Relaxed structures: BaCu4P2

Films of BaCu4P2 with (10-11) faces were cut to different thicknesses. Each has the bulk's composition, and bare surfaces. Indices refer to the conventional cell of the ordered crystal (R-3m). The in-plane lattice was held at the bulk's, and all atoms relaxed.

BaCu4P2 (R-3m), relaxed in r2SCAN+SOC:
{"group": "R-3m", "cell": {"a": 4.06, "c": 24.427}, "sites": [["Ba", "3a", 0, 0, 0], ["Cu", "6c", 0, 0, 0.1448], ["Cu", "6c", 0, 0, 0.439], ["P", "6c", 0, 0, 0.2403]]}

The (10-11) surface of BaCu4P2 (R-3m), 3.4 Å film, relaxed in r2SCAN:
7
Lattice="8.4746 0.006 0 -0.9752 3.9408 0 0 0 16.0254" pbc="T T F"
Cu 4.286 3.152 6.479
P 1.839 0.455 7.445
Cu 2.309 2.663 7.942
Ba 7.498 1.855 8.013
Cu 4.212 1.042 8.083
P 4.682 3.25 8.581
Cu 2.235 0.553 9.547

The (10-11) surface of BaCu4P2 (R-3m), 3.4 Å film, relaxed in PBEsol:
7
Lattice="8.372 0.0003 0 -0.966 3.9038 0 0 0 16.0254" pbc="T T F"
Cu 4.267 3.127 6.501
P 1.815 0.449 7.416
Cu 2.275 2.634 7.94
Ba 7.406 1.833 8.013
Cu 4.165 1.031 8.085
P 4.625 3.216 8.61
Cu 2.173 0.538 9.525

The (10-11) surface of BaCu4P2 (R-3m), 3.4 Å film, relaxed in r2SCAN+SOC:
7
Lattice="8.4742 0.0062 0 -0.9751 3.9404 0 0 0 16.0254" pbc="T T F"
Cu 4.287 3.152 6.479
P 1.839 0.455 7.444
Cu 2.309 2.662 7.942
Ba 7.498 1.855 8.013
Cu 4.212 1.042 8.083
P 4.682 3.249 8.581
Cu 2.234 0.553 9.546

The (10-11) surface of BaCu4P2 (R-3m), 6.9 Å film, relaxed in r2SCAN:
14
Lattice="8.4746 0.006 0 -0.9752 3.9408 0 0 0 19.4728" pbc="T T F"
Ba 7.918 1.959 6.686
P 5.307 3.404 7.846
P 1.945 0.481 8.124
Cu 2.87 2.801 8.213
Cu 4.898 1.212 8.446
Cu 7.29 3.895 9.206
Cu 0.854 2.303 9.445
Cu 4.69 3.252 10.028
Cu 6.729 1.665 10.266
Cu 1.621 0.401 11.026
P 4.575 1.132 11.348
Cu 2.674 2.753 11.26
P 0.238 2.15 11.627
Ba 6.101 3.601 12.787

The (10-11) surface of BaCu4P2 (R-3m), 6.9 Å film, relaxed in PBEsol:
14
Lattice="8.372 0.0003 0 -0.966 3.9038 0 0 0 19.4728" pbc="T T F"
Ba 7.841 1.94 6.737
P 5.257 3.372 7.85
P 1.95 0.483 8.146
Cu 2.833 2.772 8.218
Cu 4.817 1.192 8.44
Cu 7.208 3.855 9.224
Cu 0.838 2.279 9.455
Cu 4.636 3.219 10.018
Cu 6.637 1.642 10.249
Cu 1.622 0.401 11.033
P 4.49 1.111 11.327
Cu 2.641 2.725 11.255
P 0.216 2.125 11.623
Ba 6.004 3.557 12.736

The (10-11) surface of BaCu4P2 (R-3m), 6.9 Å film, relaxed in r2SCAN+SOC:
14
Lattice="8.4742 0.0062 0 -0.9751 3.9404 0 0 0 19.4728" pbc="T T F"
Ba 7.916 1.959 6.685
P 5.305 3.404 7.845
P 1.943 0.481 8.125
Cu 2.87 2.801 8.215
Cu 4.899 1.212 8.448
Cu 7.288 3.894 9.205
Cu 0.853 2.302 9.445
Cu 4.692 3.252 10.028
Cu 6.731 1.666 10.267
Cu 1.621 0.401 11.025
P 4.576 1.132 11.348
Cu 2.674 2.753 11.258
P 0.239 2.15 11.628
Ba 6.103 3.601 12.787
